Relaxed surfaces of Ge3TeSe2 (C2/m)

Miller indices refer to the conventional cell with roughly a = 6.7 Å, b = 11.5 Å, c = 8.4 Å, beta = 105.4°. A slab's termination, or an adsorbate's site, needn't be the most stable one. Unless it was free, the lattice is the bulk crystal's, which may come from another functional.

A (001) slab (12 Ge, 8 Se and 4 Te atoms), relaxed in r2SCAN+rVV10:
24
Lattice="6.6528 0 0 3.3323 5.7581 0 0 0 27.22" pbc="T T F"
Te 5.453 2.08 7.112
Se 2.124 0.163 7.343
Se 8.78 4.001 7.343
Ge 4.315 0.116 8.647
Ge 7.723 2.082 8.647
Ge 4.319 4.047 8.65
Ge 6.587 0.114 10.562
Ge 3.182 2.084 10.563
Ge 6.587 4.048 10.563
Se 2.127 0.17 11.873
Se 8.772 4.003 11.873
Te 5.457 2.074 12.098
Te 4.254 4.16 15.122
Se 4.251 0.306 15.347
Se 7.591 2.232 15.347
Ge 6.444 0.362 16.658
Ge 3.123 2.186 16.657
Ge 6.529 4.15 16.657
Ge 2.063 0.36 18.573
Ge 5.391 2.188 18.57
Ge 8.64 4.153 18.573
Se 4.254 0.314 19.877
Se 7.583 2.234 19.877
Te 4.257 4.155 20.108
